Relaxed crystal structures

K2Sr(SeO4)2 (R-3m), relaxed in r2SCAN:
{"group": "R-3m", "cell": {"a": 5.672, "c": 21.153}, "sites": [["K", "6c", 0, 0, 0.1991], ["Sr", "3a", 0, 0, 0], ["Se", "6c", 0, 0, 0.4012], ["O", "6c", 0, 0, 0.3236], ["O", "18h", 0.1586, 0.8414, 0.5733]]}

KNi3CoO8 (R-3m), no spin, relaxed in r2SCAN:
{"group": "R-3m", "cell": {"a": 5.559, "c": 19.399}, "sites": [["K", "3b", 0, 0, 0.5], ["Co", "3a", 0, 0, 0], ["Ni", "9e", 0.5, 0, 0], ["O", "6c", 0, 0, 0.2838], ["O", "18h", 0.1682, 0.8318, 0.0492]]}

KCoPt3O8 (R-3m), relaxed in r2SCAN:
{"group": "R-3m", "cell": {"a": 6.072, "c": 18.893}, "sites": [["K", "3b", 0, 0, 0.5], ["Co", "3a", 0, 0, 0], ["Pt", "9e", 0.5, 0, 0], ["O", "6c", 0, 0, 0.2807], ["O", "18h", 0.1603, 0.8397, 0.0509]]}

K2Mg(CO3)2 (R-3m), no spin, relaxed in r2SCAN:
{"group": "R-3m", "cell": {"a": 5.153, "c": 17.186}, "sites": [["K", "6c", 0, 0, 0.2103], ["Mg", "3a", 0, 0, 0], ["C", "6c", 0, 0, 0.596], ["O", "18h", 0.189, 0.811, 0.0719]]}

KPt3RhO8 (R-3m), relaxed in r2SCAN:
{"group": "R-3m", "cell": {"a": 6.202, "c": 19.022}, "sites": [["K", "3b", 0, 0, 0.5], ["Rh", "3a", 0, 0, 0], ["Pt", "9e", 0.5, 0, 0], ["O", "6c", 0, 0, 0.2829], ["O", "18h", 0.1682, 0.8318, 0.0513]]}

KPt3AlO8 (R-3m), relaxed in r2SCAN:
{"group": "R-3m", "cell": {"a": 6.075, "c": 18.856}, "sites": [["K", "3b", 0, 0, 0.5], ["Al", "3a", 0, 0, 0], ["Pt", "9e", 0.5, 0, 0], ["O", "6c", 0, 0, 0.2809], ["O", "18h", 0.1604, 0.8396, 0.0511]]}

KPt3IrO8 (R-3m), relaxed in r2SCAN:
{"group": "R-3m", "cell": {"a": 6.25, "c": 18.872}, "sites": [["K", "3b", 0, 0, 0.5], ["Ir", "3a", 0, 0, 0], ["Pt", "9e", 0.5, 0, 0], ["O", "6c", 0, 0, 0.2829], ["O", "18h", 0.1684, 0.8316, 0.0507]]}

KCoPt3O8 (Cm), no spin, relaxed in r2SCAN:
{"group": "Cm", "cell": {"a": 14.294, "b": 3.078, "c": 9.48, "beta": 133.99}, "sites": [["K", "2a", 0.5, 0, 0], ["Co", "2a", 0.3658, 0, 0.1881], ["Pt", "2a", 0.6561, 0, 0.8293], ["Pt", "2a", 0.8428, 0, 0.4865], ["Pt", "2a", 0.1651, 0, 0.5047], ["O", "2a", 0.1798, 0, 0.9909], ["O", "2a", 0.8501, 0, 0.0389], ["O", "2a", 0.7961, 0, 0.6517], ["O", "2a", 0.2117, 0, 0.3422], ["O", "2a", 0.5454, 0, 0.3427], ["O", "2a", 0.4609, 0, 0.6521], ["O", "2a", 0.874, 0, 0.3147], ["O", "2a", 0.1276, 0, 0.6699]]}
